Relaxed structures: Fm-3m LaTe(100) on Im-3m V(100)

2 cells of LaTe(100) on 5 of V(100), with [010] along [02-1]; the film is strained by +3.0% and +3.0% in the plane and −0.6% along its normal. The learned potential PET-MAD placed the film on the substrate, for up to three pairs of terminations. DFT then relaxed up to 6 Å on each side of the interface, with the rest of the substrate held and the rest of the film rigid, and the same atoms of each slab alone.

The interface (8 La, 8 Te and 40 V atoms), relaxed in r2SCAN+rVV10:
56
Lattice="2.9789 5.9578 0 -5.9578 2.9789 0 0 0 35.84" pbc="T T F"
V -1.492 1.482 6.757
V -4.471 4.461 6.757
V -1.492 4.461 6.757
V 1.487 4.461 6.757
V -1.492 7.44 6.757
V -2.98 2.973 8.093
V -0.001 2.973 8.093
V -2.98 5.952 8.093
V -0.001 5.952 8.093
V -2.98 8.931 8.093
V -1.49 1.487 9.592
V -4.469 4.466 9.592
V -1.49 4.466 9.592
V 1.489 4.466 9.592
V -1.49 7.445 9.592
V -2.979 2.977 11.117
V 0 2.977 11.117
V -2.979 5.956 11.117
V 0 5.956 11.117
V 2.979 5.956 11.117
V -1.488 1.489 12.568
V -4.467 4.479 12.56
V -1.487 4.487 12.583
V 1.488 4.484 12.583
V -1.484 7.44 12.579
V 2.944 5.954 14.045
V -2.937 2.969 14.085
V -0.012 3.046 14.076
V -2.917 6.013 14.084
V 0.016 5.988 14.058
V -4.415 4.506 15.424
V -1.516 1.629 15.599
V -1.44 4.478 15.626
V 1.573 4.53 15.591
V -1.53 7.462 15.566
V -0.141 0.414 16.909
V 0.459 3.022 16.909
V -3.436 3.115 16.94
V 0.08 6.025 16.909
V -2.7 5.726 17.084
La -1.712 2.829 19.183
Te -4.662 4.476 19.194
La 2.307 4.699 19.339
Te -0.758 6.033 19.469
Te -1.985 3.035 22.529
La -4.967 4.527 22.492
La -0.525 6.037 22.578
Te -3.51 7.524 22.588
Te -4.978 4.529 25.707
Te -0.51 6.018 25.707
La -1.998 3.036 25.834
La -3.487 7.505 25.834
La -4.969 4.512 28.762
La -0.501 6.001 28.762
Te -1.988 3.023 29.131
Te -3.477 7.491 29.131

The strained slab of Fm-3m LaTe(100) alone (8 La and 8 Te atoms), relaxed in r2SCAN+rVV10:
16
Lattice="2.9789 5.9578 0 -5.9578 2.9789 0 0 0 23.04" pbc="T T F"
Te -4.914 4.596 6.527
Te -0.516 6.124 6.527
La -1.914 3.099 6.908
La -3.518 7.619 6.907
La -5.046 4.652 9.833
La -0.412 6.046 9.833
Te -2.061 3.148 9.989
Te -3.397 7.55 9.989
Te -4.986 4.579 13.057
Te -0.517 6.068 13.057
La -2.005 3.086 13.184
La -3.495 7.555 13.184
La -4.977 4.562 16.112
La -0.508 6.051 16.112
Te -1.996 3.073 16.481
Te -3.485 7.541 16.481
